Relaxed surfaces of Ge8Nb9Ti4C12Hf3 (R3m)

Miller indices refer to the conventional cell with roughly a = 6.4 Å, c = 41.4 Å. A slab's termination, or an adsorbate's site, needn't be the most stable one. Unless it was free, the lattice is the bulk crystal's, which may come from another functional.

A (0001) slab (12 C, 8 Ge, 3 Hf, 9 Nb and 4 Ti atoms), relaxed in r2SCAN with the first 16 atoms held:
36
Lattice="6.3368 0 0 -3.1684 5.4879 0 0 0 26.6491" pbc="T T F"
Ge 0 0 5.883
Ge 3.168 0.244 6.148
Ge 1.795 2.622 6.148
Ge 4.541 2.622 6.148
Nb 0 1.819 8.224
Nb -1.593 4.578 8.224
Nb 1.593 4.578 8.224
Ti 3.168 1.829 8.397
C 1.549 0.894 9.449
C 4.788 0.894 9.449
C 0 3.659 9.392
C 3.168 3.699 9.449
Ti 0 0 10.818
Hf -1.579 2.747 10.804
Hf 1.579 2.747 10.804
Hf 0 5.482 10.804
C 0 1.807 12.135
C 3.168 1.829 12.142
C -1.604 4.584 12.135
C 1.604 4.584 12.135
Nb 1.565 0.903 13.412
Nb 4.772 0.903 13.412
Ti 0 3.659 13.403
Nb 3.168 3.681 13.412
C 0 0 14.747
C -1.557 2.759 14.714
C 1.557 2.759 14.714
C 0 5.457 14.714
Ti 3.168 1.829 15.753
Nb 0 1.833 15.898
Nb -1.581 4.572 15.898
Nb 1.581 4.572 15.898
Ge 1.8 1.039 18.033
Ge 4.537 1.039 18.033
Ge 3.168 3.41 18.033
Ge 0 3.659 18.244

A (0001) slab with F added as an adsorbate (12 C, 1 F, 8 Ge, 3 Hf, 9 Nb and 4 Ti atoms), relaxed in r2SCAN with the first 20 atoms held:
37
Lattice="6.3368 0 0 -3.1684 5.4879 0 0 0 26.6491" pbc="T T F"
Ge 0 3.659 5.888
Ge 1.799 1.039 6.094
Ge 4.538 1.039 6.094
Ge 3.168 3.411 6.094
Nb 0 1.832 8.231
Nb -1.582 4.572 8.231
Nb 1.582 4.572 8.231
Ti 3.168 1.829 8.369
C 0 0 9.385
C -1.557 2.76 9.417
C 1.557 2.76 9.417
C 0 5.456 9.417
Nb 1.574 0.909 10.713
Nb 4.763 0.909 10.713
Ti 0 3.659 10.728
Nb 3.168 3.67 10.713
C 0 1.802 12.013
C 3.168 1.829 11.989
C -1.608 4.587 12.013
C 1.608 4.587 12.013
Hf -1.583 2.745 13.325
Hf 1.58 2.751 13.329
Hf 0.004 5.481 13.329
Ti 3.166 5.486 13.341
C 1.554 0.897 14.658
C 4.768 0.889 14.713
C 0.012 3.665 14.747
C 3.154 3.685 14.713
Ti 3.14 1.813 15.794
Nb 0.014 1.805 15.882
Nb -1.599 4.598 15.882
Nb 1.587 4.575 15.964
Ge 4.607 2.66 17.788
Ge 3.026 0.152 18.048
Ge 1.645 2.545 18.048
Ge 0.229 0.132 18.192
F 4.746 2.74 19.513

A (0001) slab with F added as an adsorbate (12 C, 1 F, 8 Ge, 3 Hf, 9 Nb and 4 Ti atoms), relaxed in r2SCAN with the first 16 atoms held:
37
Lattice="6.3368 0 0 -3.1684 5.4879 0 0 0 26.6491" pbc="T T F"
Ge 0 0 5.883
Ge 3.168 0.244 6.148
Ge 1.795 2.622 6.148
Ge 4.541 2.622 6.148
Nb 0 1.819 8.224
Nb -1.593 4.578 8.224
Nb 1.593 4.578 8.224
Ti 3.168 1.829 8.397
C 1.549 0.894 9.449
C 4.788 0.894 9.449
C 0 3.659 9.392
C 3.168 3.699 9.449
Ti 0 0 10.818
Hf -1.579 2.747 10.804
Hf 1.579 2.747 10.804
Hf 0 5.482 10.804
C -0.002 1.805 12.137
C 3.171 1.828 12.148
C -1.6 4.582 12.139
C 1.604 4.587 12.137
Nb 1.574 0.898 13.423
Nb 4.766 0.907 13.412
Ti -0.004 3.661 13.403
Nb 3.178 3.675 13.423
C -1.577 2.764 14.738
C 1.565 2.755 14.687
C -0.013 5.471 14.738
C -3.156 5.481 14.751
Ti 3.139 1.846 15.812
Nb 0.015 1.846 15.879
Nb -1.589 4.576 15.945
Nb 1.577 4.552 15.879
Ge 4.605 1 17.803
Ge 1.641 1.113 18.105
Ge 3.025 3.511 18.105
Ge 0.205 3.54 18.193
F 4.758 0.912 19.529

A (0001) slab (12 C, 8 Ge, 3 Hf, 9 Nb and 4 Ti atoms), relaxed in r2SCAN with the first 20 atoms held:
36
Lattice="6.3368 0 0 -3.1684 5.4879 0 0 0 26.6491" pbc="T T F"
Ge 0 3.659 5.888
Ge 1.799 1.039 6.094
Ge 4.538 1.039 6.094
Ge 3.168 3.411 6.094
Nb 0 1.832 8.231
Nb -1.582 4.572 8.231
Nb 1.582 4.572 8.231
Ti 3.168 1.829 8.369
C 0 0 9.385
C -1.557 2.76 9.417
C 1.557 2.76 9.417
C 0 5.456 9.417
Nb 1.574 0.909 10.713
Nb 4.763 0.909 10.713
Ti 0 3.659 10.728
Nb 3.168 3.67 10.713
C 0 1.802 12.013
C 3.168 1.829 11.989
C -1.608 4.587 12.013
C 1.608 4.587 12.013
Ti 0.001 0.001 13.34
Hf -1.578 2.748 13.336
Hf 1.58 2.737 13.322
Hf -0.008 5.487 13.322
C 1.558 0.899 14.697
C 4.784 0.898 14.691
C 0.006 3.662 14.749
C 3.169 3.694 14.691
Ti 3.154 1.821 15.804
Nb 1.583 4.573 15.838
Nb -0.011 1.809 15.932
Nb -1.607 4.574 15.932
Ge 4.736 2.734 18.029
Ge 3.885 0.341 18.121
Ge 1.411 0.815 18.07
Ge 2.238 3.194 18.121

A (0001) slab (12 C, 8 Ge, 3 Hf, 9 Nb and 4 Ti atoms), relaxed in r2SCAN with the first 16 atoms held:
36
Lattice="6.3368 0 0 -3.1684 5.4879 0 0 0 26.6491" pbc="T T F"
Ge 0 0 5.883
Ge 3.168 0.244 6.148
Ge 1.795 2.622 6.148
Ge 4.541 2.622 6.148
Nb 0 1.819 8.224
Nb -1.593 4.578 8.224
Nb 1.593 4.578 8.224
Ti 3.168 1.829 8.397
C 1.549 0.894 9.449
C 4.788 0.894 9.449
C 0 3.659 9.392
C 3.168 3.699 9.449
Ti 0 0 10.818
Hf -1.579 2.747 10.804
Hf 1.579 2.747 10.804
Hf 0 5.482 10.804
C -0.001 1.806 12.137
C 3.17 1.828 12.142
C -1.604 4.585 12.136
C 1.604 4.586 12.137
Nb 1.567 0.9 13.417
Nb 4.768 0.906 13.406
Ti -0.002 3.66 13.407
Nb 3.172 3.68 13.417
C -1.564 2.765 14.722
C 1.557 2.76 14.712
C -0.008 5.459 14.722
C -3.145 5.474 14.756
Ti 3.172 1.827 15.765
Nb -0.004 1.831 15.885
Nb -1.583 4.573 15.935
Nb 1.581 4.575 15.885
Ge 1.753 1.02 18.006
Ge 3.161 3.459 18.006
Ge 4.429 1.101 18.145
Ge 0.476 3.384 18.23
